Relaxed structures from a DFT study of the fcc Cu(001) / Al-terminated L12 Al3Sc(001) junction

They can include metastable forms and reference structures, such as a clean host or a free molecule. Learned potentials proposed many of the starting structures, and made any amorphous part.

The stack (Al40Cu91Sc10), relaxed in r2SCAN under constraints:
141
Lattice="9.1271 0 0 0 9.1271 0 0 0 35" pbc="T T F"
Cu 7.372 0.351 6.5
Cu 3.861 1.053 6.5
Cu 0.351 1.755 6.5
Cu 5.968 2.457 6.5
Cu 2.457 3.159 6.5
Cu 8.074 3.861 6.5
Cu 4.564 4.564 6.5
Cu 1.053 5.266 6.5
Cu 6.67 5.968 6.5
Cu 3.159 6.67 6.5
Cu 8.776 7.372 6.5
Cu 5.266 8.074 6.5
Cu 1.755 8.776 6.5
Cu 0 0 8.285
Cu 5.617 0.702 8.285
Cu 2.106 1.404 8.285
Cu 7.723 2.106 8.285
Cu 4.212 2.808 8.285
Cu 0.702 3.51 8.285
Cu 6.319 4.212 8.285
Cu 2.808 4.915 8.285
Cu 8.425 5.617 8.285
Cu 4.915 6.319 8.285
Cu 1.404 7.021 8.285
Cu 7.021 7.723 8.285
Cu 3.51 8.425 8.285
Cu 7.372 0.351 10.069
Cu 3.861 1.053 10.069
Cu 0.351 1.755 10.069
Cu 5.968 2.457 10.069
Cu 2.457 3.159 10.069
Cu 8.074 3.861 10.069
Cu 4.564 4.564 10.069
Cu 1.053 5.266 10.069
Cu 6.67 5.968 10.069
Cu 3.159 6.67 10.069
Cu 8.776 7.372 10.069
Cu 5.266 8.074 10.069
Cu 1.755 8.776 10.069
Cu 5.617 0.695 11.855
Cu 2.116 1.401 11.853
Cu 7.72 2.097 11.854
Cu 4.223 2.804 11.858
Cu 0.702 3.511 11.87
Cu 6.308 4.217 11.859
Cu 2.811 4.924 11.854
Cu 8.416 5.62 11.854
Cu 4.913 6.326 11.855
Cu 1.408 7.032 11.858
Cu 7.013 7.723 11.855
Cu 3.518 8.426 11.855
Cu 9.123 9.117 11.858
Cu 7.348 0.321 13.646
Cu 3.89 1.03 13.647
Cu 0.355 1.722 13.619
Cu 5.967 2.441 13.647
Cu 2.493 3.16 13.619
Cu 8.04 3.86 13.618
Cu 4.562 4.58 13.647
Cu 1.052 5.3 13.618
Cu 6.639 5.992 13.645
Cu 3.182 6.7 13.646
Cu 8.76 7.373 13.645
Cu 1.773 8.777 13.647
Cu 5.264 8.075 13.689
Cu 0.705 3.512 15.287
Cu 2.161 1.405 15.38
Cu 7.722 2.053 15.372
Cu 4.253 2.79 15.429
Cu 6.275 4.231 15.423
Cu 2.807 4.967 15.376
Cu 8.373 5.619 15.371
Cu 1.424 7.065 15.426
Cu 9.111 9.087 15.425
Cu 5.626 0.678 15.521
Cu 4.9 6.343 15.519
Cu 6.995 7.711 15.517
Cu 3.534 8.438 15.523
Cu 0.401 1.785 17.064
Cu 2.429 3.213 17.077
Cu 8.102 3.813 17.059
Cu 1.001 5.241 17.066
Cu 6.1 2.458 17.23
Cu 4.433 4.564 17.228
Cu 8.774 7.247 17.223
Cu 1.754 8.908 17.237
Cu 7.534 0.29 17.402
Cu 3.929 1.224 17.427
Cu 6.608 5.801 17.406
Cu 2.989 6.734 17.42
Cu 5.266 8.07 17.391
Al 8.22 2.225 19.05
Al 1.985 1.894 19.061
Al 2.285 4.812 19.071
Al 8.539 5.103 19.056
Al 5.894 0.779 19.169
Al 4.653 6.217 19.165
Al 7.121 7.448 19.16
Al 3.425 8.682 19.172
Al 5.232 3.483 19.278
Al 0.736 7.992 19.283
Sc 4.266 1.62 21.326
Sc 0.703 3.484 21.252
Sc 6.28 5.353 21.316
Sc 2.584 7.045 21.332
Al 5.28 8.053 21.283
Sc 7.979 9.057 21.317
Al 1.602 0.672 21.404
Al 7.022 2.598 21.409
Al 3.516 4.371 21.41
Al 8.954 6.297 21.41
Al 6.168 0.752 23.379
Al 8.924 1.672 23.377
Al 2.523 2.569 23.379
Al 5.274 3.486 23.401
Al 8.022 4.402 23.378
Al 1.624 5.299 23.379
Al 4.386 6.217 23.38
Al 7.105 7.16 23.376
Al 0.712 8.05 23.399
Al 3.447 8.94 23.381
Al 1.624 0.747 25.442
Sc 4.362 1.66 25.442
Al 7.1 2.573 25.442
Sc 0.712 3.486 25.442
Al 3.45 4.398 25.442
Sc 6.188 5.311 25.442
Al 8.926 6.224 25.442
Sc 2.537 7.136 25.442
Al 5.275 8.049 25.442
Sc 8.013 8.962 25.442
Al 6.188 0.747 27.486
Al 8.926 1.66 27.486
Al 2.537 2.573 27.486
Al 5.275 3.486 27.486
Al 8.013 4.398 27.486
Al 1.624 5.311 27.486
Al 4.362 6.224 27.486
Al 7.1 7.136 27.486
Al 0.712 8.049 27.486
Al 3.45 8.962 27.486

The stack (Al40Cu91Sc10), relaxed in r2SCAN under constraints:
141
Lattice="9.1271 0 0 0 9.1271 0 0 0 35" pbc="T T F"
Cu 7.372 0.351 6.5
Cu 3.861 1.053 6.5
Cu 0.351 1.755 6.5
Cu 5.968 2.457 6.5
Cu 2.457 3.159 6.5
Cu 8.074 3.861 6.5
Cu 4.564 4.564 6.5
Cu 1.053 5.266 6.5
Cu 6.67 5.968 6.5
Cu 3.159 6.67 6.5
Cu 8.776 7.372 6.5
Cu 5.266 8.074 6.5
Cu 1.755 8.776 6.5
Cu 0 0 8.285
Cu 5.617 0.702 8.285
Cu 2.106 1.404 8.285
Cu 7.723 2.106 8.285
Cu 4.212 2.808 8.285
Cu 0.702 3.51 8.285
Cu 6.319 4.212 8.285
Cu 2.808 4.915 8.285
Cu 8.425 5.617 8.285
Cu 4.915 6.319 8.285
Cu 1.404 7.021 8.285
Cu 7.021 7.723 8.285
Cu 3.51 8.425 8.285
Cu 7.372 0.351 10.069
Cu 3.861 1.053 10.069
Cu 0.351 1.755 10.069
Cu 5.968 2.457 10.069
Cu 2.457 3.159 10.069
Cu 8.074 3.861 10.069
Cu 4.564 4.564 10.069
Cu 1.053 5.266 10.069
Cu 6.67 5.968 10.069
Cu 3.159 6.67 10.069
Cu 8.776 7.372 10.069
Cu 5.266 8.074 10.069
Cu 1.755 8.776 10.069
Cu 5.626 0.706 11.854
Cu 2.095 1.407 11.855
Cu 7.725 2.116 11.856
Cu 4.215 2.822 11.862
Cu 0.69 3.521 11.858
Cu 6.329 4.224 11.853
Cu 2.801 4.911 11.853
Cu 8.426 5.614 11.855
Cu 4.925 6.318 11.851
Cu 1.396 7.007 11.853
Cu 7.036 7.712 11.858
Cu 3.511 8.416 11.864
Cu 9.124 9.123 11.856
Cu 7.397 0.343 13.632
Cu 3.858 1.063 13.601
Cu 0.318 1.778 13.633
Cu 5.993 2.498 13.62
Cu 2.428 3.181 13.63
Cu 4.581 4.596 13.639
Cu 3.154 6.631 13.627
Cu 5.303 8.058 13.618
Cu 1.73 8.745 13.612
Cu 8.072 3.892 13.691
Cu 1.022 5.261 13.668
Cu 6.706 5.959 13.667
Cu 8.782 7.339 13.676
Cu 5.65 0.736 15.308
Cu 2.052 1.395 15.312
Cu 4.211 2.861 15.34
Cu 3.518 8.381 15.299
Cu 2.773 4.893 15.434
Cu 4.979 6.341 15.425
Cu 0.005 9.103 15.42
Cu 7.709 2.141 15.451
Cu 0.658 3.529 15.506
Cu 6.324 4.251 15.508
Cu 1.414 6.964 15.464
Cu 7.071 7.706 15.472
Cu 8.427 5.616 15.619
Cu 3.831 1.045 16.898
Cu 5.262 8.254 17.143
Cu 1.89 8.746 17.144
Cu 7.339 0.405 17.161
Cu 0.353 1.659 17.214
Cu 2.45 2.996 17.189
Cu 4.5 4.6 17.185
Cu 3.275 6.678 17.161
Cu 5.778 2.457 17.264
Cu 7.936 3.811 17.416
Cu 8.956 7.426 17.374
Cu 1.177 5.107 17.498
Cu 6.641 6.217 17.53
Al 4.089 1.076 19.225
Al 7.034 1.912 19.221
Al 0.503 3.066 19.203
Al 5.953 4.481 19.165
Al 8.508 5.644 19.193
Al 1.951 6.795 19.182
Al 4.777 7.204 19.238
Al 7.493 8.271 19.244
Al 1.072 0.292 19.275
Al 3.156 4.045 19.254
Al 5.821 0.131 21.279
Al 2.194 2.045 21.253
Sc 4.956 2.89 21.336
Al 7.69 3.804 21.279
Sc 6.705 6.495 21.35
Al 0.289 7.501 21.298
Sc 3.05 8.403 21.325
Sc 8.57 1.096 21.41
Sc 1.255 4.8 21.353
Al 3.982 5.641 21.356
Al 1.263 0.181 23.394
Al 3.994 1.087 23.376
Al 6.732 1.988 23.396
Al 0.358 2.928 23.395
Al 3.081 3.816 23.386
Al 5.814 4.724 23.392
Al 8.554 5.651 23.395
Al 2.171 6.574 23.39
Al 4.906 7.482 23.385
Al 7.633 8.373 23.396
Al 5.819 0.173 25.445
Sc 8.557 1.085 25.445
Al 2.169 1.998 25.445
Sc 4.907 2.911 25.445
Al 7.645 3.824 25.445
Sc 1.256 4.736 25.445
Al 3.994 5.649 25.445
Sc 6.732 6.562 25.445
Al 0.343 7.474 25.445
Sc 3.081 8.387 25.445
Al 1.256 0.173 27.489
Al 3.994 1.085 27.489
Al 6.732 1.998 27.489
Al 0.343 2.911 27.489
Al 3.081 3.824 27.489
Al 5.819 4.736 27.489
Al 8.557 5.649 27.489
Al 2.169 6.562 27.489
Al 4.907 7.474 27.489
Al 7.645 8.387 27.489

The stack (Al40Cu91Sc10), relaxed in r2SCAN under constraints:
141
Lattice="9.1271 0 0 0 9.1271 0 0 0 35" pbc="T T F"
Cu 7.372 0.351 6.5
Cu 3.861 1.053 6.5
Cu 0.351 1.755 6.5
Cu 5.968 2.457 6.5
Cu 2.457 3.159 6.5
Cu 8.074 3.861 6.5
Cu 4.564 4.564 6.5
Cu 1.053 5.266 6.5
Cu 6.67 5.968 6.5
Cu 3.159 6.67 6.5
Cu 8.776 7.372 6.5
Cu 5.266 8.074 6.5
Cu 1.755 8.776 6.5
Cu 0 0 8.285
Cu 5.617 0.702 8.285
Cu 2.106 1.404 8.285
Cu 7.723 2.106 8.285
Cu 4.212 2.808 8.285
Cu 0.702 3.51 8.285
Cu 6.319 4.212 8.285
Cu 2.808 4.915 8.285
Cu 8.425 5.617 8.285
Cu 4.915 6.319 8.285
Cu 1.404 7.021 8.285
Cu 7.021 7.723 8.285
Cu 3.51 8.425 8.285
Cu 7.372 0.351 10.069
Cu 3.861 1.053 10.069
Cu 0.351 1.755 10.069
Cu 5.968 2.457 10.069
Cu 2.457 3.159 10.069
Cu 8.074 3.861 10.069
Cu 4.564 4.564 10.069
Cu 1.053 5.266 10.069
Cu 6.67 5.968 10.069
Cu 3.159 6.67 10.069
Cu 8.776 7.372 10.069
Cu 5.266 8.074 10.069
Cu 1.755 8.776 10.069
Cu 0.012 0.013 11.858
Cu 5.609 0.704 11.855
Cu 2.108 1.404 11.855
Cu 7.73 2.103 11.855
Cu 4.202 2.795 11.859
Cu 0.717 3.501 11.853
Cu 6.319 4.201 11.855
Cu 2.811 4.906 11.852
Cu 8.437 5.618 11.864
Cu 4.903 6.32 11.863
Cu 1.404 7.031 11.852
Cu 7.02 7.734 11.854
Cu 3.498 8.434 11.853
Cu 7.388 0.38 13.632
Cu 5.95 2.423 13.631
Cu 8.111 3.836 13.612
Cu 4.545 4.532 13.625
Cu 1.093 5.257 13.631
Cu 6.668 5.968 13.601
Cu 3.124 6.685 13.636
Cu 8.795 7.407 13.623
Cu 5.23 8.1 13.616
Cu 3.83 1.049 13.686
Cu 0.387 1.758 13.681
Cu 2.459 3.126 13.667
Cu 1.762 8.81 13.669
Cu 6.338 4.163 15.303
Cu 8.476 5.622 15.31
Cu 4.864 6.319 15.325
Cu 6.998 7.765 15.309
Cu 5.588 0.689 15.441
Cu 7.757 2.114 15.427
Cu 2.832 4.87 15.429
Cu 1.382 7.078 15.432
Cu 0.02 0.047 15.487
Cu 4.196 2.76 15.492
Cu 0.756 3.514 15.476
Cu 3.469 8.425 15.497
Cu 2.109 1.403 15.626
Cu 6.672 5.952 16.886
Cu 7.31 0.333 17.174
Cu 6.055 2.474 17.187
Cu 8.096 4.011 17.173
Cu 4.734 4.559 17.166
Cu 1.061 5.364 17.166
Cu 3.139 6.587 17.18
Cu 8.594 7.369 17.168
Cu 5.263 7.9 17.227
Cu 3.927 0.898 17.408
Cu 0.301 1.929 17.395
Cu 2.653 3.253 17.507
Cu 1.535 8.714 17.528
Al 8.625 0.377 19.231
Al 2.11 1.436 19.191
Al 4.705 2.529 19.215
Al 0.947 3.996 19.172
Al 3.698 5.197 19.246
Al 6.696 6.064 19.221
Al 0.549 6.816 19.24
Al 3.279 8.009 19.165
Al 5.857 9.032 19.244
Al 7.479 3.037 19.258
Al 3.96 0.592 21.282
Al 0.262 2.312 21.289
Sc 2.959 3.29 21.349
Al 5.721 4.207 21.254
Sc 8.486 5.066 21.327
Sc 4.871 6.976 21.328
Al 7.632 7.838 21.272
Sc 1.267 8.736 21.349
Sc 6.672 1.457 21.417
Al 2.116 6.014 21.361
Al 8.517 0.527 23.396
Al 2.112 1.452 23.394
Al 4.835 2.383 23.395
Al 7.582 3.284 23.394
Al 1.189 4.195 23.391
Al 3.948 5.106 23.385
Al 6.676 6.017 23.375
Al 0.278 6.929 23.386
Al 3.037 7.839 23.391
Al 5.771 8.753 23.395
Al 3.938 0.541 25.445
Sc 6.676 1.454 25.445
Al 0.287 2.367 25.445
Sc 3.025 3.279 25.445
Al 5.763 4.192 25.445
Sc 8.501 5.105 25.445
Al 2.112 6.017 25.445
Sc 4.85 6.93 25.445
Al 7.589 7.843 25.445
Sc 1.2 8.755 25.445
Al 8.501 0.541 27.489
Al 2.112 1.454 27.489
Al 4.85 2.367 27.489
Al 7.589 3.279 27.489
Al 1.2 4.192 27.489
Al 3.938 5.105 27.489
Al 6.676 6.017 27.489
Al 0.287 6.93 27.489
Al 3.025 7.843 27.489
Al 5.763 8.755 27.489

The stack (Al40Cu90Sc10), relaxed in r2SCAN under constraints:
140
Lattice="9.1271 0 0 0 9.1271 0 0 0 35" pbc="T T F"
Cu 7.372 0.351 6.5
Cu 3.861 1.053 6.5
Cu 0.351 1.755 6.5
Cu 5.968 2.457 6.5
Cu 2.457 3.159 6.5
Cu 8.074 3.861 6.5
Cu 4.564 4.564 6.5
Cu 1.053 5.266 6.5
Cu 6.67 5.968 6.5
Cu 3.159 6.67 6.5
Cu 8.776 7.372 6.5
Cu 5.266 8.074 6.5
Cu 1.755 8.776 6.5
Cu 0 0 8.285
Cu 5.617 0.702 8.285
Cu 2.106 1.404 8.285
Cu 7.723 2.106 8.285
Cu 4.212 2.808 8.285
Cu 0.702 3.51 8.285
Cu 6.319 4.212 8.285
Cu 2.808 4.915 8.285
Cu 8.425 5.617 8.285
Cu 4.915 6.319 8.285
Cu 1.404 7.021 8.285
Cu 7.021 7.723 8.285
Cu 3.51 8.425 8.285
Cu 7.372 0.351 10.069
Cu 3.861 1.053 10.069
Cu 0.351 1.755 10.069
Cu 5.968 2.457 10.069
Cu 2.457 3.159 10.069
Cu 8.074 3.861 10.069
Cu 4.564 4.564 10.069
Cu 1.053 5.266 10.069
Cu 6.67 5.968 10.069
Cu 3.159 6.67 10.069
Cu 8.776 7.372 10.069
Cu 5.266 8.074 10.069
Cu 1.755 8.776 10.069
Cu 2.127 1.406 11.84
Cu 7.702 2.105 11.84
Cu 5.608 0.691 11.863
Cu 4.221 2.82 11.863
Cu 0.702 3.535 11.85
Cu 6.3 4.231 11.866
Cu 2.822 4.936 11.861
Cu 8.411 5.62 11.861
Cu 4.914 6.319 11.871
Cu 1.418 7.017 11.861
Cu 7.007 7.701 11.86
Cu 3.53 8.406 11.866
Cu 0.001 9.102 11.85
Cu 0.352 1.755 13.542
Cu 7.357 0.305 13.6
Cu 3.882 1.041 13.641
Cu 5.947 2.469 13.64
Cu 2.472 3.205 13.601
Cu 8.034 3.87 13.613
Cu 1.059 5.301 13.649
Cu 8.771 7.336 13.648
Cu 1.796 8.768 13.613
Cu 4.559 4.601 13.713
Cu 6.629 5.971 13.702
Cu 3.2 6.666 13.703
Cu 5.271 8.036 13.713
Cu 0.038 0.008 15.296
Cu 2.085 1.47 15.295
Cu 7.744 2.041 15.292
Cu 0.664 3.503 15.298
Cu 5.656 0.675 15.413
Cu 4.174 2.835 15.413
Cu 8.361 5.562 15.43
Cu 1.469 7.076 15.43
Cu 6.295 4.186 15.508
Cu 2.766 4.929 15.512
Cu 7.063 7.708 15.509
Cu 3.536 8.45 15.508
Cu 4.916 6.318 15.707
Cu 3.818 1.167 17.129
Cu 6.012 2.341 17.129
Cu 0.928 5.266 17.124
Cu 8.899 7.374 17.122
Cu 1.597 0.116 17.217
Cu 8.235 3.386 17.22
Cu 7.875 0.496 17.292
Cu 1.955 3.017 17.296
Cu 4.316 4.405 17.373
Cu 5.517 8.23 17.373
Cu 6.827 5.625 17.514
Cu 3.008 7.006 17.512
Al 0.353 1.752 18.929
Al 4.917 6.316 19.042
Al 2.366 5.177 19.077
Al 7.467 7.455 19.078
Al 6.488 0.929 19.171
Al 3.345 2.576 19.171
Al 5.966 3.691 19.152
Al 8.662 4.734 19.161
Al 1.171 7.894 19.159
Al 3.867 8.942 19.151
Al 2.166 0.802 21.166
Al 7.667 2.702 21.166
Sc 1.294 3.549 21.202
Al 4.047 4.471 21.197
Sc 6.748 5.464 21.246
Sc 3.085 7.168 21.245
Al 5.786 8.161 21.197
Sc 8.54 9.083 21.201
Sc 4.917 1.753 21.318
Al 0.353 6.316 21.263
Al 6.751 0.845 23.293
Al 0.353 1.752 23.269
Al 3.082 2.66 23.293
Al 5.847 3.593 23.297
Al 8.568 4.479 23.283
Al 2.17 5.39 23.285
Al 4.917 6.316 23.294
Al 7.664 7.241 23.285
Al 1.265 8.152 23.283
Al 3.986 9.039 23.297
Al 2.179 0.839 25.344
Sc 4.917 1.752 25.344
Al 7.655 2.665 25.344
Sc 1.266 3.578 25.344
Al 4.004 4.49 25.344
Sc 6.742 5.403 25.344
Al 0.353 6.316 25.344
Sc 3.091 7.228 25.344
Al 5.829 8.141 25.344
Sc 8.567 9.054 25.344
Al 6.742 0.839 27.388
Al 0.353 1.752 27.388
Al 3.091 2.665 27.388
Al 5.829 3.578 27.388
Al 8.567 4.49 27.388
Al 2.179 5.403 27.388
Al 4.917 6.316 27.388
Al 7.655 7.228 27.388
Al 1.266 8.141 27.388
Al 4.004 9.054 27.388

The stack (Al40Cu91Sc10), relaxed in r2SCAN under constraints:
141
Lattice="9.1271 0 0 0 9.1271 0 0 0 35" pbc="T T F"
Cu 7.372 0.351 6.5
Cu 3.861 1.053 6.5
Cu 0.351 1.755 6.5
Cu 5.968 2.457 6.5
Cu 2.457 3.159 6.5
Cu 8.074 3.861 6.5
Cu 4.564 4.564 6.5
Cu 1.053 5.266 6.5
Cu 6.67 5.968 6.5
Cu 3.159 6.67 6.5
Cu 8.776 7.372 6.5
Cu 5.266 8.074 6.5
Cu 1.755 8.776 6.5
Cu 0 0 8.285
Cu 5.617 0.702 8.285
Cu 2.106 1.404 8.285
Cu 7.723 2.106 8.285
Cu 4.212 2.808 8.285
Cu 0.702 3.51 8.285
Cu 6.319 4.212 8.285
Cu 2.808 4.915 8.285
Cu 8.425 5.617 8.285
Cu 4.915 6.319 8.285
Cu 1.404 7.021 8.285
Cu 7.021 7.723 8.285
Cu 3.51 8.425 8.285
Cu 7.372 0.351 10.069
Cu 3.861 1.053 10.069
Cu 0.351 1.755 10.069
Cu 5.968 2.457 10.069
Cu 2.457 3.159 10.069
Cu 8.074 3.861 10.069
Cu 4.564 4.564 10.069
Cu 1.053 5.266 10.069
Cu 6.67 5.968 10.069
Cu 3.159 6.67 10.069
Cu 8.776 7.372 10.069
Cu 5.266 8.074 10.069
Cu 1.755 8.776 10.069
Cu 9.124 0.004 11.856
Cu 5.617 0.708 11.853
Cu 2.114 1.411 11.852
Cu 7.722 2.098 11.851
Cu 4.221 2.8 11.862
Cu 0.704 3.5 11.86
Cu 6.319 4.201 11.853
Cu 2.812 4.909 11.861
Cu 8.419 5.609 11.851
Cu 4.916 6.32 11.855
Cu 1.405 7.023 11.868
Cu 7.01 7.729 11.854
Cu 3.52 8.439 11.852
Cu 7.345 0.353 13.647
Cu 0.346 1.739 13.649
Cu 2.471 3.138 13.645
Cu 8.062 3.826 13.629
Cu 4.59 4.539 13.63
Cu 1.043 5.242 13.63
Cu 6.645 5.971 13.624
Cu 3.183 6.697 13.611
Cu 8.749 7.381 13.609
Cu 1.776 8.819 13.626
Cu 3.896 1.06 13.666
Cu 5.983 2.431 13.679
Cu 5.265 8.106 13.666
Cu 2.854 4.92 15.31
Cu 8.372 5.607 15.323
Cu 1.415 7.076 15.304
Cu 2.16 1.424 15.443
Cu 0.646 3.45 15.426
Cu 6.359 4.179 15.435
Cu 4.907 6.341 15.41
Cu 9.085 9.082 15.393
Cu 7.723 2.058 15.479
Cu 4.276 2.789 15.487
Cu 6.977 7.744 15.451
Cu 3.532 8.469 15.47
Cu 5.624 0.711 15.599
Cu 1.05 5.328 16.864
Cu 0.38 1.573 17.149
Cu 6.669 5.952 17.134
Cu 2.473 3.33 17.164
Cu 4.608 4.605 17.168
Cu 3.068 6.644 17.18
Cu 8.764 7.244 17.184
Cu 1.723 8.731 17.163
Cu 7.391 0.171 17.443
Cu 6.22 2.535 17.399
Cu 5.113 8.043 17.401
Cu 3.828 1.243 17.486
Cu 0.188 3.648 18.266
Al 7.168 4.438 19.074
Al 5.644 0.708 19.201
Al 8.165 1.743 19.227
Al 1.942 2.095 19.173
Al 4.586 3.3 19.207
Al 1.265 5.612 19.206
Al 4.17 6.092 19.229
Al 6.794 7.247 19.198
Al 3.122 8.632 19.157
Al 0.309 8.317 19.259
Sc 0.181 3.523 21.214
Sc 3.823 1.579 21.342
Al 6.536 2.582 21.294
Al 2.967 4.371 21.268
Al 8.453 6.285 21.271
Al 4.828 8.01 21.287
Al 1.103 0.741 21.392
Sc 5.732 5.304 21.394
Sc 2.094 7.127 21.38
Sc 7.507 9.012 21.37
Al 5.687 0.752 23.393
Al 8.434 1.687 23.379
Al 2.031 2.59 23.371
Al 4.768 3.469 23.386
Al 7.539 4.398 23.375
Al 1.131 5.297 23.368
Al 3.876 6.199 23.394
Al 6.62 7.144 23.397
Al 0.208 8.037 23.393
Al 2.952 8.954 23.4
Al 1.13 0.746 25.442
Sc 3.868 1.659 25.442
Al 6.606 2.572 25.442
Sc 0.217 3.484 25.442
Al 2.956 4.397 25.442
Sc 5.694 5.31 25.442
Al 8.432 6.223 25.442
Sc 2.043 7.135 25.442
Al 4.781 8.048 25.442
Sc 7.519 8.961 25.442
Al 5.694 0.746 27.486
Al 8.432 1.659 27.486
Al 2.043 2.572 27.486
Al 4.781 3.484 27.486
Al 7.519 4.397 27.486
Al 1.13 5.31 27.486
Al 3.868 6.223 27.486
Al 6.606 7.135 27.486
Al 0.217 8.048 27.486
Al 2.956 8.961 27.486

The stack (Al40Cu89Sc10), relaxed in r2SCAN under constraints:
139
Lattice="9.1271 0 0 0 9.1271 0 0 0 35" pbc="T T F"
Cu 7.372 0.351 6.5
Cu 3.861 1.053 6.5
Cu 0.351 1.755 6.5
Cu 5.968 2.457 6.5
Cu 2.457 3.159 6.5
Cu 8.074 3.861 6.5
Cu 4.564 4.564 6.5
Cu 1.053 5.266 6.5
Cu 6.67 5.968 6.5
Cu 3.159 6.67 6.5
Cu 8.776 7.372 6.5
Cu 5.266 8.074 6.5
Cu 1.755 8.776 6.5
Cu 0 0 8.285
Cu 5.617 0.702 8.285
Cu 2.106 1.404 8.285
Cu 7.723 2.106 8.285
Cu 4.212 2.808 8.285
Cu 0.702 3.51 8.285
Cu 6.319 4.212 8.285
Cu 2.808 4.915 8.285
Cu 8.425 5.617 8.285
Cu 4.915 6.319 8.285
Cu 1.404 7.021 8.285
Cu 7.021 7.723 8.285
Cu 3.51 8.425 8.285
Cu 7.372 0.351 10.069
Cu 3.861 1.053 10.069
Cu 0.351 1.755 10.069
Cu 5.968 2.457 10.069
Cu 2.457 3.159 10.069
Cu 8.074 3.861 10.069
Cu 4.564 4.564 10.069
Cu 1.053 5.266 10.069
Cu 6.67 5.968 10.069
Cu 3.159 6.67 10.069
Cu 8.776 7.372 10.069
Cu 5.266 8.074 10.069
Cu 1.755 8.776 10.069
Cu 0 0 11.848
Cu 5.586 0.724 11.835
Cu 2.126 1.438 11.85
Cu 7.69 2.142 11.834
Cu 1.437 6.985 11.834
Cu 7.001 7.689 11.849
Cu 3.541 8.403 11.835
Cu 4.221 2.839 11.882
Cu 0.718 3.551 11.863
Cu 6.291 4.208 11.886
Cu 2.836 4.919 11.886
Cu 8.41 5.576 11.863
Cu 4.907 6.288 11.881
Cu 7.294 0.375 13.524
Cu 0.317 1.824 13.535
Cu 8.811 7.303 13.533
Cu 1.834 8.752 13.523
Cu 3.883 1.073 13.638
Cu 5.245 8.054 13.638
Cu 5.921 2.477 13.723
Cu 2.495 3.225 13.678
Cu 8.034 3.845 13.695
Cu 1.094 5.281 13.695
Cu 6.633 5.902 13.677
Cu 3.207 6.648 13.722
Cu 4.564 4.563 13.834
Cu 0.002 0 15.051
Cu 2.041 1.396 15.215
Cu 7.089 7.732 15.214
Cu 7.666 1.929 15.425
Cu 0.686 3.496 15.403
Cu 8.441 5.632 15.4
Cu 1.46 7.192 15.422
Cu 5.583 0.644 15.458
Cu 3.541 8.479 15.455
Cu 4.095 2.754 15.639
Cu 6.351 4.094 15.642
Cu 2.78 5.033 15.644
Cu 5.035 6.374 15.638
Cu 0.409 1.26 17.002
Cu 8.725 7.867 17.002
Cu 2.999 0.986 17.343
Cu 8.201 3.35 17.255
Cu 4.568 4.565 17.331
Cu 0.923 5.77 17.251
Cu 6.14 8.138 17.345
Cu 5.578 1.925 17.534
Cu 1.935 3.443 17.499
Cu 7.203 5.682 17.502
Cu 3.565 7.213 17.54
Al 7.53 0.884 18.661
Al 1.605 8.245 18.657
Al 4.572 0.003 18.958
Al 3.742 2.765 19.018
Al 6.416 3.737 18.972
Al 2.718 5.393 18.965
Al 5.396 6.362 19.019
Al 0.005 4.561 19.135
Al 1.022 1.867 19.176
Al 8.116 7.26 19.176
Sc 0.005 0 21.1
Al 2.767 0.914 21.081
Sc 5.526 1.824 21.066
Al 8.239 2.734 21.07
Al 4.568 4.565 21.071
Al 0.898 6.394 21.069
Sc 3.611 7.305 21.063
Al 6.37 8.215 21.081
Sc 1.864 3.662 21.168
Sc 7.273 5.467 21.169
Al 1.833 8.221 23.15
Al 4.568 0.001 23.155
Al 7.304 0.907 23.15
Al 0.92 1.823 23.171
Al 3.671 2.724 23.168
Al 6.388 3.64 23.17
Al 0.005 4.564 23.177
Al 2.749 5.489 23.17
Al 5.466 6.405 23.168
Al 8.217 7.305 23.171
Sc 0.005 0.001 25.223
Al 2.743 0.914 25.223
Sc 5.481 1.826 25.223
Al 8.219 2.739 25.223
Sc 1.83 3.652 25.223
Al 4.568 4.564 25.223
Sc 7.306 5.477 25.223
Al 0.918 6.39 25.223
Sc 3.656 7.302 25.223
Al 6.394 8.215 25.223
Al 4.568 0.001 27.267
Al 7.306 0.914 27.267
Al 0.918 1.826 27.267
Al 3.656 2.739 27.267
Al 6.394 3.652 27.267
Al 0.005 4.564 27.267
Al 2.743 5.477 27.267
Al 5.481 6.39 27.267
Al 8.219 7.302 27.267
Al 1.83 8.215 27.267
